Relaxed structures: amorphous Hf33Ba31La30Al6 oxynitride with 14% N

A learned potential made each cell by melting and quenching, and DFT then relaxed it at 0 K.

A cell of the glass, with its volume free (Al2Ba13Hf14La12N8O50), relaxed in r2SCAN+rVV10:
99
Lattice="12.0404 0 0 0 12.0404 0 0 0 12.0404" pbc="T T T"
Hf 1.861 7.944 0.011
Hf 3.363 4.699 0.134
Ba 8.385 10.864 0.068
O 1.149 1.074 0.164
Hf 8.757 6.568 0.209
O 6.041 9.887 0.543
O 5.285 5.162 0.598
La 5.437 7.593 0.556
Ba 7.837 2.649 0.737
O 5.614 1.13 0.846
N 1.903 6.031 0.897
O 10.858 11.086 0.994
O 1.305 9.472 1.083
La 11.399 1.23 1.732
O 11.968 3.884 1.944
La 3.397 1.508 2.044
O 3.168 4.016 2.114
N 8.326 6.411 2.193
Ba 11.051 8.576 2.169
N 3.864 11.217 2.159
Hf 1.362 4.96 2.739
O 8.423 9.421 2.718
Ba 5.858 4.676 2.947
O 5.878 7.955 2.897
La 5.899 10.529 2.889
O 1.229 0.911 3.039
Al 7.669 7.842 3.107
O 7.831 2.915 3.33
Ba 9.917 4.635 3.47
O 4.946 2.015 3.802
O 0.254 6.322 3.763
O 10.797 1.877 4.006
Ba 2.256 10.556 3.982
O 7.53 11.876 4.255
Hf 6.774 1.658 4.388
O 1.577 3.67 4.474
Hf 0.692 1.917 4.738
O 11.097 8.973 4.773
O 7.874 7.899 4.878
O 4.914 10.142 5.057
La 8.957 10.086 5.069
O 2.246 8.091 5.167
Ba 4.689 7.461 5.257
O 5.598 5.004 5.441
Hf 0.379 7.714 5.612
O 1.954 0.682 5.662
O 8.773 4.521 5.896
Ba 3.777 2.784 5.961
La 9.535 1.998 6.132
N 6.997 2.337 6.263
La 9.137 6.748 6.374
O 11.769 2.106 6.55
Hf 6.874 4.346 6.708
O 11.37 6.317 6.726
O 9.719 11.667 6.753
Hf 5.123 10.555 6.939
O 4.872 0.555 7.165
Ba 0.474 11.378 7.334
O 0.48 8.752 7.352
O 9.012 8.93 7.432
O 2.694 5.365 7.648
O 5.226 8.607 7.579
Ba 0.355 4.151 7.735
O 3.277 10.566 7.787
O 7.005 10.792 7.867
O 7.475 6.038 7.995
O 5.487 3.886 8.218
O 9.142 2.482 8.477
Ba 2.77 8.102 8.547
Hf 9.015 10.831 8.502
La 6.672 1.375 8.579
Hf 3.444 0.406 8.658
N 2.769 2.365 8.651
La 7.057 8.318 8.886
Hf 3.558 4.28 8.962
Ba 10.921 7.847 9.222
O 10.838 11.629 9.418
O 1.779 0.042 9.824
O 8.353 0.241 9.796
Hf 10.109 1.464 9.884
O 11.88 2.514 9.891
O 8.905 9.466 9.998
N 4.803 0.375 10.095
La 6.707 4.928 10.208
O 4.299 5.5 10.357
O 0.861 8.585 10.444
Hf 1.723 2.085 10.503
O 1.975 4.211 10.528
O 6.37 2.689 10.643
O 7.208 7.216 11.039
Al 5.097 1.699 11.321
N 3.653 8.48 11.421
La 0.337 10.885 11.357
N 8.767 4.764 11.51
Ba 11.56 4.687 11.618
O 3.561 2.579 11.704
O 9.912 1.632 11.842
La 4.049 10.791 11.928
O 10.625 7.16 11.955

A cell of the glass, with its volume free (Al3Ba13Hf13La13N8O51), relaxed in r2SCAN+rVV10:
101
Lattice="12.1005 0 0 0 12.1005 0 0 0 12.1005" pbc="T T T"
O 0.304 1.671 0.239
La 2.003 3.439 0.224
O 4.104 8.364 0.208
Ba 10.437 3.358 0.463
O 4.416 3.881 0.531
Ba 6.264 1.933 0.686
Hf 2.834 7.081 0.938
Ba 3.5 11.276 0.921
N 6.66 5.968 1.085
O 1.187 7.952 1.445
O 0.659 4.636 1.463
O 0.815 11.017 1.646
O 2.383 1.638 1.876
Hf 11.783 6.464 1.938
Hf 5.229 4.951 2.014
O 7.266 8.68 2.04
Hf 0.6 0.799 2.099
O 10.177 5.222 2.169
O 10.531 8.044 2.265
Ba 7.295 11.17 2.345
O 5.069 0.229 2.353
O 10.903 1.708 2.466
N 3.68 6.249 2.596
La 8.529 6.777 2.599
O 8.171 1.523 2.853
O 5.76 3.24 2.887
Al 9.714 1.095 3.572
Ba 0.627 9.317 3.735
Ba 12.003 3.715 3.93
N 0.485 6.415 3.91
Ba 5.495 8.183 4.013
Ba 3.693 1.66 4.096
O 0.804 0.75 4.24
O 9.948 11.565 4.171
Hf 2.449 6.103 4.261
La 7.313 2.989 4.409
O 2.334 4.129 4.649
O 6.384 5.496 4.559
O 6.985 10.311 4.788
O 8.493 7.38 4.942
O 2.82 8.169 4.977
O 9.877 2.065 5.083
O 8.999 4.69 5.251
La 9.108 9.658 5.47
Al 7.789 5.94 5.625
O 5.499 2.976 5.92
La 11.538 0.212 6.007
O 3.6 6.001 6.066
O 11.442 9.746 6.06
Al 9.735 3.394 6.246
Hf 5.228 4.904 6.38
Ba 11.049 6.692 6.352
O 4.336 0.049 6.454
O 5.398 8.358 6.614
O 11.348 3.984 6.695
Hf 3.305 7.867 6.948
La 6.172 10.714 6.857
N 6.938 5.681 7.248
Ba 1.941 3.968 7.297
O 8.747 10.977 7.431
O 8.348 8.297 7.634
O 0.984 11.66 7.642
N 8.648 3.106 7.652
O 1.477 7.229 7.688
O 2.921 9.704 7.764
Hf 2.997 11.816 7.856
La 5.081 2.037 8.142
O 4.4 4.295 8.076
O 2.737 1.705 8.162
La 0.343 9.482 8.237
O 11.025 1.72 8.297
Hf 6.532 7.648 8.26
O 6.601 0.328 8.4
O 10.923 5.783 8.724
Hf 10.938 3.755 8.832
O 4.408 7.381 8.809
La 8.853 0.859 8.898
Hf 7.715 4.369 8.873
O 10.611 8.362 9.095
Hf 9.026 9.631 9.155
N 6.596 9.547 9.324
O 10.398 11.054 9.643
N 4.06 11.636 9.659
O 6.431 3.229 9.765
O 7.199 6.403 9.831
Ba 0.591 0.927 9.925
N 0.522 3.813 9.935
La 0.813 6.359 10.001
La 3.626 9.204 10.087
O 9.345 4.132 10.173
Hf 6.129 11.358 10.21
O 1.38 8.911 10.345
Ba 4.884 5.259 10.481
La 9.555 6.651 10.472
O 7.627 0.414 10.914
O 8.802 8.802 11.063
O 2.544 5.856 11.519
O 11.403 6.667 11.832
La 6.616 8.291 12.042
O 5.768 10.575 12.015
Ba 11.409 9.462 12.098

A cell of the glass, with its volume free (Al2Ba13Hf14La12N8O50), relaxed in r2SCAN+rVV10:
99
Lattice="11.9366 0 0 0 11.9366 0 0 0 11.9366" pbc="T T T"
La 3.965 2.449 0.031
Ba 7.64 2.655 0.072
O 10.166 11.382 0.105
O 7.11 6.873 0.375
La 11.031 1.723 0.481
La 11.538 9.299 0.501
O 5.754 0.831 0.805
Ba 0.745 5.359 0.825
Hf 8.994 5.854 0.778
O 4.042 7.058 0.852
O 9.533 7.912 1.003
O 7.336 10.169 0.951
O 2.386 0.825 1.099
Hf 5.596 8.218 1.078
O 4.559 10.01 1.259
O 2.67 3.812 1.355
Hf 8.934 11.294 1.812
N 9.107 1.372 1.868
O 7.946 4.549 1.888
O 0.077 2.894 2.106
O 10.431 5.721 2.2
Ba 5.6 5.149 2.338
O 0.574 8.279 2.488
O 10.474 10.265 2.629
Hf 1.943 2.593 2.84
La 3.763 11.624 2.913
O 5.927 7.897 3.008
O 4.089 2.366 3.218
La 10.442 7.731 3.345
Ba 6.752 1.578 3.436
Ba 9.919 3.512 3.547
Ba 2.909 7.408 3.454
O 1.706 0.672 3.633
La 0.564 10.538 3.746
O 8.053 11.226 3.696
O 2.748 9.875 4.121
N 1.937 3.646 4.626
La 6.75 9.424 4.552
O 4.41 5.617 4.703
O 5.358 11.482 4.654
O 6.178 3.625 4.801
Hf 4.011 3.616 4.929
O 9.148 8.842 5.28
O 10.608 1.636 5.406
N 11.451 7.013 5.462
La 9.36 11.542 5.66
N 11.69 10.442 5.937
Ba 1.302 1.196 6.059
O 4.14 1.837 6.131
O 5.849 7.953 6.196
O 7.375 1.294 6.277
O 9.193 3.992 6.253
O 2.639 6.853 6.26
Hf 5.61 0.185 6.524
La 0.874 5.416 6.457
Ba 8.41 6.549 6.516
Hf 10.901 8.621 6.533
Hf 4.619 6.411 6.706
Ba 2.474 9.291 6.753
O 7.077 10.676 6.818
La 6.968 3.494 6.857
O 4.108 4.356 6.985
Hf 10.275 2.514 7.173
N 4.422 10.868 7.74
O 9.995 0.607 7.842
N 0.205 2.97 7.807
O 6.325 5.633 7.762
Hf 3.893 2.67 8.035
O 9.605 8.076 8.044
O 0.349 8.537 8.189
O 4.221 7.527 8.435
La 5.93 9.236 8.354
O 2.561 1.162 8.464
N 5.406 1.556 8.604
O 11.32 5.665 8.585
Al 4.056 0.153 9.032
O 9.133 3.187 8.966
Ba 7.899 0.723 9.09
Ba 11.631 11.047 9.156
Hf 1.214 2.601 9.516
Hf 11.106 7.503 9.489
O 2.998 3.504 9.732
Hf 10.326 4.483 9.906
O 6.919 10.787 10.195
Ba 5.505 5.885 10.289
O 10.379 9.2 10.363
O 9.537 6.304 10.548
O 0.918 0.984 10.679
O 0.06 3.662 10.748
Ba 2.885 8.431 10.695
N 3.847 11.722 10.776
O 0.473 7.372 11.039
O 5.607 8.742 10.952
La 8.254 8.83 11.153
O 1.368 10.337 11.407
Al 2.161 11.87 11.523
Hf 5.596 11.036 11.74
O 9.716 4.075 11.821
O 5.573 3.953 11.875

A cell of the glass, with its volume free (Al3Ba13Hf14La12N9O50), relaxed in r2SCAN+rVV10:
101
Lattice="12.0155 0 0 0 12.0155 0 0 0 12.0155" pbc="T T T"
O 10.651 8.295 0.303
La 4.478 10.03 0.254
O 8.572 0.552 0.371
O 10.414 5.239 0.613
Ba 0.997 3.836 0.805
O 11.061 2.226 1.05
O 5.099 7.851 0.969
O 2.477 9.203 1.092
Ba 8.901 3.363 1.231
La 2.957 6.923 1.152
O 11.792 11.376 1.451
Hf 10.855 6.885 1.575
N 5.91 11.295 1.691
Ba 4.987 2.98 1.776
O 3.2 4.695 1.977
O 0.678 6.53 2.138
Hf 7.885 11.949 2.102
O 6.907 4.747 2.237
O 8.545 10.121 2.4
Hf 11.461 0.931 2.522
O 1.16 2.095 2.646
Ba 6.771 8.341 2.807
O 6.897 1.479 3.095
Ba 1.52 10.167 3.131
O 9.54 0.849 3.23
N 10.504 7.455 3.504
O 2.713 6.962 3.734
Al 7.504 4.87 3.892
Hf 2.988 4.928 3.96
La 5.164 11.857 3.971
N 3.658 2.777 4.118
Hf 0.557 6.786 4.246
O 0.192 0.289 4.37
Hf 1.939 1.66 4.411
N 9.302 4.524 4.421
Ba 10.249 10.235 4.374
O 7.362 6.51 4.546
O 2.899 11.907 4.497
O 5.774 9.722 4.749
N 1.169 4.892 4.816
Hf 9.431 6.593 4.927
La 8.194 1.85 5.031
O 6.684 3.813 5.056
O 0.94 8.535 5.176
O 4.17 5.108 5.588
O 8.202 11.398 5.622
O 5.873 1.232 5.746
Hf 4.959 3.069 5.667
O 11.118 6.365 6.046
Ba 3.762 8.403 5.974
O 8.794 8.387 5.981
O 1.24 2.278 6.199
La 11.082 3.87 6.157
Hf 7.247 9.687 6.201
O 11.098 10.656 6.889
Ba 6.282 5.673 7.079
La 0.92 12.003 7.068
O 9.223 2.551 7.152
La 2.308 4.663 7.201
O 6.095 8.167 7.229
La 0.047 8.446 7.419
N 4.402 10.436 7.599
N 4.671 3.029 7.674
La 5.357 0.605 7.922
La 9.351 11.837 8.018
O 1.805 6.869 8.116
N 7.566 10.241 8.148
O 0.001 4.026 8.311
O 8.591 5.213 8.455
O 4.146 5.617 8.524
La 8.648 7.644 8.47
O 1.415 10.018 8.527
O 11.803 1.24 8.59
O 2.863 0.592 8.808
O 7.489 1.306 8.833
Hf 8.289 3.236 8.923
Hf 5.952 9.304 8.982
Al 0.794 2.633 9.087
O 2.364 3.501 9.212
O 10.711 7.93 9.195
Hf 3.198 10.57 9.185
Hf 4.39 3.803 9.635
Hf 2.996 6.808 9.764
O 6.464 3.723 10.008
O 3.799 8.637 9.956
Ba 11.208 5.655 10.129
N 7.105 8.067 10.133
O 5.316 10.953 10.137
O 10.162 11.132 10.11
O 9.506 2.953 10.402
Al 2.673 1.128 10.533
O 1.083 1.956 10.783
O 4.056 2.175 10.977
O 4.013 5.444 11.043
Ba 6.45 1.025 11.114
La 10.807 1.031 11.071
O 1.521 6.785 11.105
O 2.714 11.469 11.137
Ba 0.536 9.598 11.276
Ba 6.441 6.084 11.63
Ba 8.741 9.749 11.597

A cell of the glass, with its volume free (Al3Ba12Hf13La13N8O50), relaxed in r2SCAN+rVV10:
99
Lattice="11.8948 0 0 0 11.8948 0 0 0 11.8948" pbc="T T T"
O 11.628 11.831 0.024
Hf 7.28 0.293 0.308
O 7.095 5.164 0.381
O 0.254 8.358 0.423
O 11.241 2.935 0.559
O 2.395 3.488 1.136
O 0.255 5.543 1.076
O 6.031 10.681 1.316
O 6.303 1.674 1.479
Hf 10.913 7.168 1.604
Ba 2.741 6.355 1.751
O 6.805 7.694 1.845
O 8.559 11.518 1.785
Ba 1.111 1.223 1.859
O 9.628 8.816 1.9
Hf 7.633 9.492 1.855
O 9.581 5.699 2.031
La 7.014 5.523 2.653
La 10.968 3.784 2.979
La 7.994 1.622 3.324
O 11.848 7.527 3.338
Ba 10.754 10.582 3.293
O 2.895 0.595 3.44
O 10.447 1.413 3.45
O 4.646 5.168 3.356
La 3.663 3.051 3.537
O 8.515 3.761 3.453
Ba 5.034 11.34 3.457
O 1.298 3.162 3.911
O 7.443 9.909 3.854
O 5.621 1.705 4.612
O 7.112 6.048 4.909
O 11.029 4.096 5.221
La 8.017 8.108 5.346
O 1.489 6.178 5.415
Hf 11.496 7.47 5.351
N 10.532 9.271 5.449
O 8.099 2.04 5.666
O 3.19 3.796 5.744
Hf 1.114 4.135 5.795
La 8.705 4.457 5.77
La 4.847 5.882 5.777
O 9.794 6.581 5.887
Ba 2.457 0.837 5.976
Ba 7.531 11.234 6.149
Ba 10.602 1.345 6.226
O 5.58 8.066 6.323
Hf 6.203 2.281 6.568
O 0.808 2.467 7.116
N 6.159 4.224 7.072
Al 1.596 6.542 7.204
N 0.486 8.004 7.242
O 0.814 11.103 7.159
O 4.495 1.423 7.273
Hf 11.208 9.819 7.348
O 9.724 11.245 7.519
O 8.055 8.852 7.562
Ba 3.206 9.4 7.701
N 0.825 5.025 7.774
O 3.272 6.575 7.831
O 9.734 3.739 7.869
Al 6.26 8.472 7.947
N 5.908 10.466 8.005
N 7.166 1.335 8.225
O 7.023 6.744 8.429
Ba 3.324 3.604 8.534
Ba 9.537 6.761 8.543
Hf 11.667 3.58 8.726
Al 6.473 5.107 8.658
Hf 5.193 0.375 8.932
Hf 8.521 2.556 9.165
La 8.096 10.687 9.183
O 10.732 9.239 9.341
O 5.204 8.203 9.448
O 3.412 11.376 9.363
N 10.484 1.837 9.538
Ba 1.044 0.306 9.568
O 7.756 4.399 9.665
O 5.11 5.193 9.808
Hf 3.746 6.794 9.987
O 2.411 8.326 9.96
O 4.71 2.092 10.073
O 1.259 2.869 10.067
O 11.341 4.882 10.284
La 0.412 7.254 10.252
O 6.207 11.629 10.623
O 2.231 5.62 10.85
O 9.003 11.652 11.069
La 6.754 7.254 11.29
Ba 4.276 9.943 11.334
Hf 10.207 1.381 11.435
N 8.254 2.249 11.361
O 9.894 7.04 11.403
La 5.899 3.265 11.48
O 7.835 9.29 11.592
La 10.297 9.75 11.609
Hf 1.055 4.109 11.67
La 9.42 4.745 11.74
O 4.421 7.258 11.855

A cell of the glass, with its volume free (Al2Ba13Hf14La12N8O50), relaxed in r2SCAN+rVV10:
99
Lattice="11.9848 0 0 0 11.9848 0 0 0 11.9848" pbc="T T T"
O 10.196 3.107 0.338
N 9.584 5.922 0.47
O 5.38 1.603 0.633
O 1.093 9.838 0.679
O 11.264 0.652 0.829
O 6.138 4.276 0.884
O 2.369 3.254 1.001
Ba 6.277 6.781 1.536
O 8.061 0.907 1.647
Hf 6.789 2.561 1.831
Ba 6.823 10.61 1.752
Hf 9.941 1.726 1.887
La 10.098 7.824 1.855
Ba 1.543 7.502 2.007
Hf 10.167 4.645 2.057
O 4.167 10.677 2.115
O 3.63 6.047 2.381
O 8.256 8.699 2.46
N 8.607 3.316 2.628
O 11.826 5.71 2.623
Ba 0.537 11.412 2.709
Ba 3.805 1.195 2.772
O 11.354 2.985 2.78
Ba 1.739 4.057 3.357
O 9.336 5.87 3.511
O 9.95 0.516 3.596
O 2.055 9.481 3.566
N 6.158 2.162 3.651
Al 3.702 10.045 3.701
O 11.451 8.502 3.798
O 4.652 8.587 4.016
Hf 7.935 1.109 4.13
O 1.494 1.44 4.14
O 6.054 6.054 4.073
Hf 4.092 6.676 4.182
O 7.32 11.272 4.606
La 7.685 4.485 4.737
O 3.558 11.415 4.807
N 1.984 6.844 4.878
Ba 9.597 10.078 4.852
La 11.16 6.253 5.048
La 11.101 2.123 5.085
Hf 1.018 8.991 5.235
O 0.306 10.877 5.515
N 8.608 2.182 5.641
Hf 2.241 0.691 5.938
Ba 6.482 8.231 5.905
O 11.258 4.208 6.034
O 4.334 6.136 6.178
O 3.631 1.995 6.278
Ba 5.601 0.157 6.447
O 9.138 7.096 6.59
O 11.795 7.942 6.624
O 2.376 8.915 6.747
O 0.603 1.629 6.765
Hf 2.623 6.84 6.878
O 7.46 4.65 7.219
O 9.879 9.866 7.358
O 5.197 9.903 7.503
Al 10.301 8.151 7.558
Ba 4.509 3.941 7.67
O 1.904 5.294 7.897
N 2.32 11.613 7.867
La 11.712 11.57 7.891
La 8.424 2.434 8.027
La 0.083 3.608 8.256
O 6.773 7.524 8.286
Hf 3.375 9.796 8.34
O 7.282 0.397 8.416
Hf 8.319 6.135 8.374
O 10.482 1.583 8.56
O 3.815 7.566 8.552
Ba 7.834 9.803 9.031
N 9.947 7.417 9.198
O 9.486 4.684 9.381
Hf 2.795 0.782 9.578
O 4.315 2.09 9.642
O 1.352 2.19 9.621
Hf 5.416 6.991 9.762
O 4.182 11.132 9.859
N 2.043 9.191 10.028
O 11.191 10.735 10.003
O 4.45 5.251 10.109
O 7.18 5.984 10.184
Ba 2.14 6.42 10.306
La 6.12 0.574 10.43
O 7.623 2.326 10.37
O 0.146 4.786 10.436
Hf 10.635 6.119 10.651
Ba 9.564 0.452 10.853
Hf 0.311 9.377 10.921
O 5.032 8.089 11.348
O 7.488 10.916 11.282
La 8.101 4.234 11.364
O 2.346 0.433 11.502
O 11.835 7.515 11.59
La 4.252 3.483 11.677
La 0.599 2.426 11.807
La 3.367 10.214 11.844
